Relaxed structures from a DFT study of the reaction Si-CH3 + NH3 → Si-NH2 + CH4 of one molecule with one Si-CH3 bond in hydrogenated amorphous silicon carbonitride (SiCN:H) with 39% H (modelled as Si36N22C28H54)

They can include metastable forms, forms that only their symmetry keeps from distorting, and reference structures, such as a clean host or a free molecule. Many lattices were held, and may come from another functional. Learned potentials proposed many of the starting structures, and made any amorphous part.

A cell of the film with the gas or its products, at a minimum along the reaction's path (28 C, 57 H, 23 N and 36 Si atoms), relaxed in r2SCAN+rVV10:
144
Lattice="11.5256 -0.1591 -0.205 -0.1579 11.5632 0.3042 -0.2046 0.3051 11.4798" pbc="T T T"
H -0.037 3.517 0.243
C 5.928 3.813 0.191
H 10.523 8.957 0.188
Si 5.975 1.963 0.305
C 5.536 7.581 0.324
Si 0.444 8.772 0.261
H 8.18 1.129 0.444
H 4.943 4.181 0.509
Si 10.827 5.612 0.65
H 1.603 6.635 0.57
H 5.322 6.56 0.675
H 6.678 4.286 0.836
C -0.067 4.025 1.217
N 2.253 2.101 1.47
N 5.709 10.363 1.51
H 10.646 3.376 1.572
H 2.576 4.628 1.687
N 1.257 9.431 1.673
Si 2.957 9.686 1.654
H 9.003 6.281 1.813
N 5.656 1.474 1.911
Si 5.611 8.649 1.901
N 10.002 6.266 2.027
H 7.874 8.514 2.01
Si 1.542 3.632 2.092
H 9.948 9.169 2.173
H 5.032 2.185 2.293
H 3.605 7.38 2.26
N 3.37 11.177 2.507
H 0.075 0.462 2.636
H 1.551 6.332 2.573
Si 2.502 0.894 2.737
H 7.564 5.331 2.699
C 3.884 8.366 2.677
N 7.128 8.431 2.701
Si 5.104 11.422 2.686
H 4.656 4.778 2.993
C 10.463 8.95 3.115
H 6.724 2.744 3.214
H 8.337 0.85 3.326
Si 0.644 9.718 3.291
Si 10.287 7.125 3.509
H 9.058 3.477 3.557
C 0.735 11.618 3.557
H 9.928 9.527 3.876
N 3.349 1.751 4.033
C 1.243 3.949 4.029
Si 1.508 5.857 3.977
Si 7.905 5.503 4.138
C 6.272 2.868 4.197
H 0.635 0.334 4.284
Si 5.267 4.425 4.305
Si 7.632 8.535 4.333
Si 7.673 0.108 4.43
Si 3.08 8.215 4.422
C 5.68 11.317 4.411
C 8.741 7.086 4.536
N 1.421 8.742 4.503
Si 5.035 1.447 4.568
C 9.051 3.959 4.553
C -0.018 6.429 4.829
N 2.896 6.489 4.794
Si 10.991 4.426 4.88
N 6.339 5.645 4.897
N 8.276 10.106 4.914
Si 2.569 3.005 5.085
N 6.238 8.387 5.292
Si 7.687 2.888 5.462
C 4.043 4.077 5.628
H 9.082 6.953 5.565
Si 5.429 9.877 5.646
H 10.835 10.181 5.692
N 7.798 1.139 5.883
C 3.764 9.218 5.854
H 3.019 10.003 5.943
H 8.589 9.974 5.878
Si 0.574 7.958 6.032
Si 6.06 6.874 6.089
H 2.409 11.451 6.204
H 11.287 3.949 6.257
Si 3.379 5.644 6.251
H 0.905 10.56 6.271
C 4.905 1.409 6.351
N 0.088 9.967 6.448
H 1.007 1.951 6.842
C 2.058 2.271 6.824
Si 3.213 0.785 6.889
Si 5.077 3.185 6.906
N 4.55 6.721 6.915
H 9.746 7.992 6.938
Si 6.472 0.711 6.988
C 6.918 3.658 6.997
H 7.065 4.736 7.022
H 7.145 6.784 7.107
C 10.698 7.488 7.146
H 10.478 6.416 7.23
N 1.897 7.83 7.243
Si 3.616 8.137 7.347
C 6.084 10.459 7.293
H -0.156 10.053 7.436
N 2.337 5.053 7.523
H 6.959 9.862 7.585
H 7.319 3.26 7.93
H 1.852 5.721 8.105
H 1.468 7.552 8.122
H 10.994 7.845 8.141
Si 2.567 3.476 8.226
N 4.263 3.115 8.44
N 6.363 1.324 8.624
Si 4.932 10.308 8.74
H 8.96 11.081 8.789
C 3.469 11.569 8.817
N 4.19 8.73 8.888
H 9.594 1.094 9.15
Si 4.661 1.558 9.103
C 9.054 0.165 9.368
H 0.966 8.962 9.383
H -0.155 10.312 9.61
Si 7.287 0.51 9.833
H 9.723 5.313 9.889
C 0.736 9.816 10.023
C 2.022 3.468 10.059
H 0.926 3.479 10.152
C 6.02 10.589 10.242
Si 2.215 10.95 10.177
H 2.366 4.464 10.393
H 8.883 6.725 10.538
H 9.405 11.212 10.496
H 5.886 4.449 10.639
H 0.483 6.937 10.56
H 2.934 7.28 10.608
Si 3.922 8.388 10.608
H 6.471 9.677 10.635
N 1.666 0.729 10.684
C 9.307 5.749 10.807
H 0.668 0.695 10.863
C 4.391 1.416 10.907
H 8.482 5.101 11.127
N 7.243 1.536 11.226
Si 2.565 2.066 11.267
H 6.308 7.811 11.309
C 3.292 9.992 11.348
Si 4.761 11.107 11.488
C 0.423 7.204 11.628

A cell of the film with the gas or its products, at a minimum along the reaction's path (28 C, 57 H, 23 N and 36 Si atoms), relaxed in r2SCAN+rVV10:
144
Lattice="11.5256 -0.1591 -0.205 -0.1579 11.5632 0.3042 -0.2046 0.3051 11.4798" pbc="T T T"
C 5.902 3.737 0.217
C 0.603 6.819 0.18
H 10.507 8.882 0.191
Si 5.949 1.886 0.323
H -0.04 3.447 0.254
C 5.522 7.499 0.308
Si 0.427 8.695 0.264
H 8.149 1.042 0.468
H 4.912 4.101 0.525
H 1.584 6.559 0.593
Si 10.813 5.531 0.697
H 5.311 6.477 0.661
H 6.642 4.208 0.874
C 11.445 3.781 1.03
N 2.223 2.007 1.488
N 5.695 10.277 1.527
H 10.63 3.279 1.577
H 2.56 4.537 1.73
N 1.244 9.358 1.673
Si 2.944 9.606 1.654
N 5.631 1.394 1.929
H 9.004 6.122 1.911
Si 5.609 8.556 1.892
H 7.861 8.345 2.016
Si 1.521 3.536 2.115
N 10.008 6.162 2.099
H 9.979 9.018 2.143
H 3.595 7.29 2.25
H 5.001 2.101 2.311
N 3.349 11.089 2.524
H 1.498 6.249 2.602
C 3.883 8.276 2.663
N 7.107 8.286 2.703
Si 5.081 11.34 2.698
Si 2.487 0.811 2.76
H 7.582 5.287 2.754
H 0.018 0.451 2.897
H 4.658 4.744 3.017
C 10.466 8.861 3.112
H 6.708 2.684 3.226
Si 0.633 9.666 3.281
H 8.285 0.889 3.355
H 9.056 3.431 3.593
Si 10.279 7.051 3.562
C 0.747 11.531 3.639
H 9.911 9.475 3.819
N 3.337 1.683 4.044
Si 1.498 5.747 3.995
C 1.222 3.858 4.056
C 6.257 2.809 4.21
Si 7.91 5.451 4.197
Si 5.263 4.368 4.326
Si 7.613 8.482 4.335
Si 7.623 0.074 4.41
Si 3.125 8.144 4.404
C 5.649 11.253 4.422
N 1.463 8.701 4.471
Si 5.015 1.383 4.585
C 9.05 3.898 4.596
C 8.743 7.044 4.602
H 0.671 11.66 4.729
N 2.869 6.425 4.814
N 8.21 10.08 4.82
Si 10.993 4.323 4.936
N 6.338 5.581 4.933
C -0.018 6.337 4.891
Si 2.561 2.926 5.116
N 6.215 8.327 5.288
H 9.013 10.088 5.445
Si 7.665 2.829 5.483
H 10.987 0.173 5.641
C 4.035 4.012 5.641
H 9.087 6.948 5.64
Si 5.418 9.817 5.665
Si 0.727 7.836 5.837
N 7.757 1.077 5.892
C 3.753 9.151 5.858
H 2.99 9.923 5.937
H 10.042 8.854 5.97
Si 6.052 6.823 6.107
H 11.298 3.858 6.308
Si 3.371 5.569 6.278
H 2.336 11.349 6.263
C 4.878 1.335 6.368
N 10.689 0.597 6.518
H 9.67 0.687 6.486
C 10.935 8.634 6.543
C 2.057 2.215 6.845
Si 3.172 0.704 6.901
H 1 1.912 6.861
Si 5.057 3.11 6.927
N 4.54 6.658 6.922
Si 6.442 0.637 7.004
C 6.897 3.589 7.02
H 7.035 4.667 7.058
H 7.129 6.749 7.133
H -0.152 9.722 7.122
N 1.88 7.708 7.197
Si 3.594 8.063 7.348
C 6.068 10.386 7.31
H 10.608 8.048 7.414
N 2.339 4.985 7.556
H 6.961 9.806 7.578
H 10.769 11.509 7.567
H 7.298 3.18 7.949
H 1.366 7.594 8.069
Si 2.561 3.4 8.245
H 1.903 5.672 8.155
N 4.258 3.045 8.469
N 6.349 1.246 8.642
Si 4.909 10.234 8.75
C 3.455 11.498 8.833
N 4.148 8.66 8.89
H 8.944 10.898 8.912
H 9.577 0.968 9.137
Si 4.644 1.48 9.12
H 0.945 8.862 9.389
H -0.165 10.206 9.595
C 8.876 11.624 9.73
Si 7.265 0.429 9.855
H 9.663 5.248 9.952
C 0.721 9.722 10.025
C 2.003 3.383 10.077
H 0.906 3.387 10.155
Si 2.197 10.866 10.179
C 5.997 10.507 10.255
H 2.339 4.378 10.42
H 8.843 6.663 10.627
H 0.45 6.842 10.595
H 2.908 7.204 10.618
Si 3.897 8.311 10.61
H 6.455 9.597 10.644
H 9.377 11.18 10.601
N 1.643 0.64 10.694
H 5.87 4.378 10.668
H 0.64 0.62 10.845
C 4.369 1.335 10.926
C 9.267 5.682 10.878
N 7.216 1.458 11.247
H 8.445 5.036 11.208
Si 2.54 1.976 11.279
H 6.289 7.729 11.283
C 3.276 9.913 11.356
Si 4.745 11.025 11.502

A cell of the film with the gas or its products, at a minimum along the reaction's path (28 C, 57 H, 23 N and 36 Si atoms), relaxed in r2SCAN+rVV10:
144
Lattice="11.5256 -0.1591 -0.205 -0.1579 11.5632 0.3042 -0.2046 0.3051 11.4798" pbc="T T T"
H 10.559 9.111 0.087
H 0.023 3.635 0.183
C 5.901 3.913 0.18
H 8.516 4.981 0.154
C 5.582 7.674 0.245
Si 5.99 2.062 0.274
H 8.198 1.238 0.411
H 4.88 4.24 0.42
H 1.546 6.688 0.482
H 5.376 6.651 0.595
Si 10.802 5.674 0.681
H 6.573 4.397 0.898
C -0.032 4.099 1.177
N 2.282 2.18 1.432
H 10.692 3.399 1.502
N 5.757 10.45 1.472
N 1.299 9.519 1.595
Si 2.999 9.775 1.594
H 2.606 4.72 1.656
Si 5.673 8.727 1.834
N 5.681 1.564 1.88
H 9.044 6.255 1.934
Si 1.576 3.712 2.05
H 7.924 8.534 1.978
H 10.099 9.091 1.965
N 10.049 6.29 2.112
H 3.659 7.457 2.187
H 5.042 2.265 2.26
H 1.527 6.442 2.543
N 3.409 11.254 2.478
C 3.945 8.445 2.596
H 0.081 0.617 2.738
Si 2.541 0.977 2.705
H 7.619 5.462 2.723
N 7.165 8.453 2.658
Si 5.148 11.506 2.651
H 4.719 4.916 2.967
C 10.504 9.019 2.98
C 0.937 0.144 3.244
H 6.77 2.857 3.18
Si 0.671 9.839 3.2
H 8.389 1.038 3.339
H 9.103 3.613 3.55
Si 10.322 7.24 3.529
H 9.893 9.666 3.602
Si 1.545 5.94 3.938
N 3.394 1.852 3.988
C 1.275 4.048 3.989
C 6.319 2.983 4.164
Si 7.959 5.628 4.164
H 0.77 0.286 4.323
Si 5.319 4.54 4.278
Si 3.186 8.323 4.333
Si 7.669 8.657 4.296
Si 7.728 0.224 4.398
N 1.528 8.887 4.383
C 5.737 11.422 4.374
Si 5.084 1.552 4.529
C 9.102 4.077 4.554
C 8.792 7.219 4.572
N 2.924 6.605 4.748
N 8.302 10.223 4.803
Si 11.048 4.508 4.864
N 6.383 5.757 4.897
C 0.037 6.538 4.855
Si 2.612 3.1 5.046
N 6.261 8.504 5.237
H 9.219 10.167 5.252
Si 7.726 2.991 5.443
C 4.08 4.184 5.586
H 9.12 7.123 5.614
Si 5.471 9.995 5.614
Si 0.769 8.071 5.746
C 3.801 9.334 5.793
N 7.831 1.25 5.862
H 3.041 10.109 5.857
Si 6.087 7.006 6.061
N 11.01 8.937 6.127
Si 3.415 5.747 6.212
H 2.39 11.525 6.202
C 4.933 1.51 6.311
H -0.151 4.162 6.421
H 10.255 8.493 6.642
Si 3.232 0.872 6.841
H 1.043 2.055 6.792
C 2.093 2.377 6.78
Si 5.104 3.283 6.872
N 4.568 6.843 6.868
H -0.166 9.87 6.896
Si 6.502 0.815 6.954
C 6.944 3.764 6.972
H 7.073 4.844 6.998
H 10.836 6.197 7.1
H 7.155 6.932 7.099
N 1.895 7.939 7.125
Si 3.622 8.254 7.288
C 6.117 10.563 7.26
N 2.372 5.165 7.486
H 7.011 9.983 7.526
H 9.369 5.516 7.845
H 7.338 3.367 7.908
C 10.326 6.004 8.042
H 1.363 7.771 7.977
H 1.922 5.85 8.079
Si 2.597 3.579 8.184
N 4.29 3.218 8.406
N 6.389 1.431 8.589
H 10.949 5.341 8.646
H 10.148 6.936 8.585
Si 4.961 10.411 8.698
H 9.007 11.247 8.732
N 4.189 8.839 8.833
C 3.505 11.674 8.777
Si 4.687 1.657 9.066
H 9.623 1.236 9.153
C 9.088 0.296 9.334
H 1.048 9.01 9.329
H -0.09 10.343 9.496
Si 7.318 0.62 9.796
C 2.036 3.55 10.014
C 0.792 9.872 9.951
H 0.939 3.532 10.095
Si 2.251 11.035 10.121
H 9.297 5.064 10.202
C 6.057 10.69 10.199
H 2.352 4.55 10.362
H 9.437 11.32 10.448
H 0.364 7.011 10.519
N 1.691 0.806 10.636
H 8.731 6.683 10.638
H 2.948 7.387 10.579
Si 3.948 8.487 10.556
H 6.516 9.781 10.589
H 5.935 4.577 10.653
H 0.69 0.775 10.8
C 4.416 1.508 10.872
C 9.115 5.738 11.041
N 7.262 1.645 11.192
Si 2.587 2.144 11.222
H 6.346 7.909 11.214
C 3.336 10.091 11.298
Si 4.804 11.202 11.448
C 0.352 7.282 11.587
Si 0.261 9.171 11.668

A cell of the film after the reaction, with the volatile product taken out (27 C, 53 H, 23 N and 36 Si atoms), relaxed in r2SCAN+rVV10:
139
Lattice="11.5256 -0.1591 -0.205 -0.1579 11.5632 0.3042 -0.2046 0.3051 11.4798" pbc="T T T"
C 6.019 3.817 0.141
H 10.609 8.987 0.071
H 0.063 3.528 0.174
C 5.617 7.586 0.227
Si 6.057 1.966 0.252
H 8.238 1.084 0.407
H 5.033 4.187 0.453
H 1.672 6.653 0.521
Si 10.905 5.614 0.62
H 5.407 6.563 0.576
H 6.766 4.287 0.791
C 0.018 4.024 1.152
N 2.324 2.096 1.421
H 10.727 3.363 1.492
N 5.796 10.36 1.454
N 1.34 9.456 1.582
Si 3.041 9.698 1.579
H 2.653 4.632 1.669
Si 5.706 8.638 1.816
N 5.739 1.476 1.858
H 9.09 6.111 1.867
H 10.132 9.029 1.946
Si 1.615 3.625 2.042
N 10.094 6.212 2.032
H 7.956 8.41 1.953
H 5.104 2.181 2.235
H 3.687 7.375 2.165
H 1.558 6.346 2.534
N 3.454 11.175 2.461
C 3.977 8.36 2.58
N 7.198 8.359 2.635
Si 5.193 11.422 2.632
H 0.122 0.534 2.731
Si 2.581 0.892 2.693
H 7.661 5.365 2.69
H 4.752 4.821 2.946
C 10.544 8.931 2.955
H 6.808 2.768 3.161
Si 0.709 9.757 3.188
H 8.43 0.95 3.319
H 9.147 3.52 3.53
Si 10.356 7.143 3.472
C 0.82 11.623 3.541
H 9.936 9.563 3.596
Si 1.576 5.847 3.928
N 3.433 1.766 3.977
C 1.306 3.956 3.987
C 6.356 2.894 4.145
Si 7.991 5.534 4.132
H 0.814 0.204 4.315
Si 5.354 4.449 4.257
Si 3.215 8.235 4.317
Si 7.708 8.567 4.269
Si 7.768 0.135 4.377
N 1.556 8.796 4.372
C 5.776 11.335 4.355
Si 5.123 1.464 4.514
C 9.137 3.988 4.532
C 8.83 7.125 4.526
N 2.956 6.516 4.733
C 0.059 6.45 4.827
N 8.341 10.134 4.78
Si 11.073 4.429 4.864
N 6.419 5.669 4.869
Si 2.65 3.013 5.037
N 6.303 8.416 5.216
H 9.257 10.082 5.231
Si 7.763 2.902 5.423
C 4.119 4.097 5.57
H 9.178 7.016 5.561
Si 5.51 9.906 5.592
Si 0.793 7.971 5.733
N 7.871 1.161 5.84
C 3.838 9.247 5.771
H 3.08 10.024 5.836
Si 6.127 6.917 6.037
Si 3.455 5.66 6.196
N 11.038 8.816 6.151
H 2.426 11.438 6.193
C 4.974 1.423 6.295
H -0.142 4.116 6.44
H 10.236 8.37 6.584
Si 3.273 0.787 6.829
H 1.085 1.972 6.787
C 2.136 2.293 6.773
N 4.609 6.758 6.845
Si 6.545 0.727 6.935
Si 5.147 3.197 6.854
C 6.986 3.677 6.95
H 7.123 4.756 6.978
H -0.152 9.706 6.982
H 7.198 6.839 7.07
N 1.931 7.848 7.104
C 6.157 10.475 7.239
Si 3.659 8.168 7.266
N 2.418 5.079 7.475
H 7.049 9.893 7.505
H 7.382 3.277 7.885
H 1.405 7.689 7.961
H 1.983 5.767 8.075
Si 2.646 3.495 8.175
N 4.339 3.132 8.39
N 6.438 1.34 8.573
Si 5.001 10.323 8.677
H 9.037 11.133 8.689
N 4.225 8.755 8.811
C 3.551 11.591 8.762
H 9.679 1.106 9.125
Si 4.737 1.571 9.05
C 9.13 0.173 9.298
H 1.064 8.953 9.298
H -0.054 10.301 9.496
Si 7.366 0.515 9.771
H 9.775 5.343 9.865
C 0.828 9.811 9.932
C 2.097 3.476 10.008
H 1.001 3.481 10.095
Si 2.297 10.959 10.104
C 6.096 10.594 10.178
H 2.436 4.471 10.35
H 9.473 11.179 10.404
H 8.929 6.737 10.548
H 0.539 6.928 10.523
H 2.996 7.297 10.547
Si 3.988 8.402 10.534
N 1.741 0.731 10.621
H 5.983 4.454 10.59
H 6.551 9.683 10.567
H 0.742 0.699 10.791
C 9.368 5.762 10.793
C 4.468 1.426 10.857
H 8.555 5.101 11.115
N 7.321 1.53 11.174
Si 2.639 2.065 11.212
H 6.383 7.818 11.2
C 3.376 10.006 11.281
Si 4.847 11.114 11.429
C 0.487 7.217 11.586
Si 0.324 9.096 11.651

A cell of the film with the gas or its products, at a minimum along the reaction's path (28 C, 57 H, 23 N and 36 Si atoms), relaxed in r2SCAN+rVV10:
144
Lattice="11.5256 -0.1591 -0.205 -0.1579 11.5632 0.3042 -0.2046 0.3051 11.4798" pbc="T T T"
H 11.442 3.315 0.049
C 5.888 3.727 0.237
C 0.554 6.837 0.22
H 10.456 8.894 0.224
C 5.461 7.499 0.341
Si 0.377 8.714 0.294
Si 5.92 1.876 0.35
H 8.103 0.995 0.508
H 4.903 4.1 0.551
H 1.533 6.58 0.637
Si 10.766 5.546 0.734
H 5.246 6.479 0.695
H 6.637 4.195 0.888
C 11.395 3.792 1.038
N 2.182 2.021 1.525
H 10.577 3.28 1.571
N 5.644 10.278 1.562
N 1.192 9.369 1.708
Si 2.89 9.617 1.69
H 2.502 4.557 1.762
Si 5.553 8.556 1.924
N 5.599 1.394 1.959
H 8.958 6.08 1.972
Si 1.466 3.548 2.135
N 9.962 6.152 2.148
H 7.804 8.32 2.05
H 9.943 9.003 2.157
H 4.967 2.103 2.332
H 3.535 7.298 2.282
H 1.427 6.269 2.642
N 3.301 11.1 2.56
C 3.827 8.282 2.696
N 7.049 8.276 2.736
Si 5.036 11.344 2.733
H -0.025 0.444 2.84
Si 2.432 0.818 2.795
H 7.526 5.289 2.788
H 4.6 4.741 3.049
C 10.413 8.862 3.136
H 6.654 2.689 3.262
Si 0.578 9.677 3.314
H 8.24 0.895 3.396
H 8.999 3.436 3.633
Si 10.224 7.057 3.601
C 0.678 11.546 3.655
H 9.842 9.484 3.822
Si 1.44 5.763 4.034
N 3.281 1.686 4.083
C 1.161 3.872 4.082
C 6.204 2.812 4.246
Si 7.849 5.455 4.233
H 0.676 0.141 4.428
Si 5.203 4.368 4.36
Si 3.071 8.152 4.437
Si 7.555 8.485 4.367
Si 7.584 0.08 4.455
N 1.411 8.711 4.502
C 5.605 11.259 4.459
Si 4.964 1.385 4.619
C 8.993 3.906 4.634
C 8.685 7.046 4.637
N 2.816 6.431 4.846
N 8.159 10.081 4.85
C -0.073 6.355 4.94
Si 10.938 4.339 4.952
N 6.275 5.585 4.966
Si 2.498 2.929 5.142
N 6.158 8.332 5.321
H 9.003 10.087 5.416
Si 7.611 2.827 5.521
C 3.969 4.013 5.673
H 9.024 6.948 5.676
Si 5.365 9.824 5.7
N 7.725 1.082 5.935
Si 0.667 7.872 5.876
C 3.699 9.156 5.892
H 9.938 8.786 6.011
H 2.936 9.927 5.97
Si 5.99 6.829 6.14
H 11.26 3.85 6.314
Si 3.311 5.573 6.311
H 2.295 11.355 6.287
C 4.831 1.339 6.402
C 10.883 8.728 6.54
H 11.268 9.737 6.732
Si 3.129 0.7 6.934
H 0.942 1.883 6.905
C 1.991 2.206 6.88
Si 6.403 0.642 7.04
Si 4.995 3.113 6.956
C 6.831 3.596 7.05
N 4.479 6.661 6.956
H 6.973 4.674 7.09
H 7.067 6.751 7.166
N 1.818 7.725 7.233
C 6.017 10.391 7.344
Si 3.535 8.069 7.382
H 10.658 8.275 7.514
N 2.277 4.985 7.59
H 6.91 9.808 7.611
H 9.858 2.36 7.996
H 7.219 3.185 7.981
H 1.306 7.599 8.103
H 1.858 5.675 8.2
Si 2.501 3.402 8.291
H 10.178 3.922 8.295
N 4.2 3.041 8.496
N 6.31 1.248 8.68
H 8.9 11.164 8.727
N 10.05 3.019 8.752
Si 4.855 10.235 8.781
N 4.092 8.663 8.923
C 3.408 11.5 8.865
Si 4.599 1.48 9.154
H 9.187 3.089 9.293
H 0.9 8.875 9.422
H 9.68 0.765 9.611
H -0.208 10.226 9.614
C 8.814 11.507 9.766
Si 7.222 0.404 9.883
H 9.614 5.45 9.951
C 1.952 3.389 10.118
C 0.67 9.736 10.055
H 0.854 3.373 10.175
Si 2.145 10.876 10.214
C 5.936 10.5 10.287
H 9.119 10.672 10.409
H 2.279 4.387 10.461
H 0.405 6.853 10.637
H 2.846 7.212 10.649
Si 3.838 8.317 10.644
N 1.6 0.648 10.733
H 5.85 4.366 10.687
H 6.394 9.588 10.671
H 0.586 0.699 10.768
H 8.716 6.718 10.789
C 9.205 5.744 10.923
C 4.327 1.337 10.961
H 8.431 5.014 11.188
N 7.189 1.442 11.272
Si 2.495 1.987 11.314
H 6.227 7.724 11.315
C 3.221 9.92 11.392
Si 4.692 11.026 11.536

A cell of the film with the gas or its products, at a minimum along the reaction's path (28 C, 57 H, 23 N and 36 Si atoms), relaxed in r2SCAN+rVV10:
144
Lattice="11.5256 -0.1591 -0.205 -0.1579 11.5632 0.3042 -0.2046 0.3051 11.4798" pbc="T T T"
H 11.431 3.385 -0.035
C 5.869 3.796 0.087
H 10.438 8.908 0.121
Si 5.908 1.945 0.195
C 5.456 7.565 0.216
H 10.2 1.311 0.307
H 9.65 11.168 0.296
H 8.036 0.99 0.364
H 4.882 4.166 0.398
H 1.547 6.638 0.538
Si 10.767 5.62 0.619
H 5.244 6.545 0.571
C 10.252 0.296 0.706
H 6.615 4.261 0.742
H 11.294 0.031 0.873
C 11.385 3.87 0.949
N 2.133 2.06 1.41
N 5.638 10.345 1.426
H 10.564 3.368 1.484
N 1.181 9.453 1.597
Si 2.884 9.687 1.569
H 9.717 0.249 1.659
H 2.505 4.589 1.663
N 5.633 1.458 1.812
H 8.95 6.246 1.805
Si 5.547 8.625 1.798
H 7.8 8.494 1.928
Si 1.451 3.6 2.037
N 9.949 6.241 2.02
H 9.951 9.076 2.039
H 3.527 7.366 2.149
H 5.055 2.189 2.226
N 3.305 11.173 2.43
H 1.419 6.316 2.524
C 3.821 8.347 2.571
N 7.049 8.366 2.61
Si 5.043 11.418 2.598
Si 2.434 0.879 2.689
H 7.517 5.355 2.666
H 4.593 4.809 2.933
C 10.407 8.937 3.026
H -0.012 0.559 3.172
H 6.665 2.761 3.15
Si 0.576 9.742 3.213
H 8.231 0.973 3.293
H 8.988 3.499 3.516
Si 10.214 7.129 3.483
H 9.829 9.563 3.701
C 0.756 11.578 3.688
Si 1.426 5.818 3.918
N 3.289 1.771 3.95
C 1.148 3.928 3.977
C 6.198 2.881 4.127
Si 7.843 5.522 4.108
Si 5.197 4.435 4.242
Si 7.546 8.556 4.246
Si 7.571 0.151 4.342
Si 3.065 8.201 4.311
C 5.595 11.329 4.329
N 1.404 8.745 4.375
Si 4.958 1.456 4.497
C 8.981 3.971 4.516
C 8.674 7.116 4.518
N 2.808 6.485 4.725
N 8.149 10.152 4.732
N 6.27 5.652 4.848
C -0.088 6.411 4.82
H 0.871 11.582 4.782
Si 10.919 4.399 4.852
Si 2.496 2.996 5.021
N 6.146 8.4 5.195
H 8.995 10.161 5.295
Si 7.602 2.893 5.409
C 3.966 4.076 5.558
H 9.01 7.016 5.558
Si 5.347 9.892 5.568
N 7.704 1.149 5.819
Si 0.658 7.924 5.754
C 3.685 9.215 5.763
H 2.917 9.981 5.838
H 9.939 8.861 5.874
Si 5.982 6.897 6.018
H 11.221 3.917 6.222
Si 3.304 5.634 6.19
H 2.301 11.41 6.164
C 4.813 1.405 6.276
C 10.878 8.791 6.411
H 11.271 9.796 6.611
H 0.922 1.941 6.747
C 1.972 2.263 6.749
Si 3.116 0.764 6.809
Si 4.985 3.174 6.844
N 4.47 6.725 6.834
Si 6.381 0.71 6.919
C 6.824 3.659 6.942
H 6.959 4.738 6.976
H 7.057 6.827 7.047
N 1.806 7.785 7.113
C 5.994 10.458 7.215
Si 3.523 8.131 7.257
H 10.642 8.332 7.38
N 2.255 5.048 7.457
H 6.882 9.867 7.477
H 7.223 3.255 7.874
H 1.796 5.736 8.039
H 1.297 7.684 7.988
Si 2.471 3.466 8.157
N 4.162 3.107 8.373
N 6.239 1.319 8.553
Si 4.834 10.3 8.652
C 3.378 11.559 8.742
N 4.075 8.726 8.798
H 8.725 10.84 8.9
H 9.435 0.798 8.995
Si 4.549 1.545 9.032
H 0.819 8.945 9.3
H -0.247 10.322 9.545
N 8.603 11.635 9.516
Si 7.18 0.478 9.719
H 9.632 5.363 9.86
C 1.921 3.449 9.993
C 0.633 9.804 9.95
H 0.824 3.45 10.083
C 5.927 10.563 10.15
Si 2.123 10.928 10.088
H 2.255 4.448 10.33
H 5.836 4.438 10.539
H 8.811 6.773 10.543
H 0.429 6.917 10.531
H 2.843 7.268 10.525
Si 3.828 8.377 10.52
H 6.385 9.655 10.543
N 1.575 0.709 10.593
H 0.573 0.683 10.747
C 4.294 1.403 10.839
C 9.23 5.788 10.788
N 7.175 1.513 11.099
H 8.405 5.141 11.106
Si 2.465 2.039 11.199
H 6.223 7.792 11.191
C 3.208 9.981 11.265
Si 4.679 11.092 11.404
C 0.367 7.202 11.594
Si 0.159 9.075 11.672
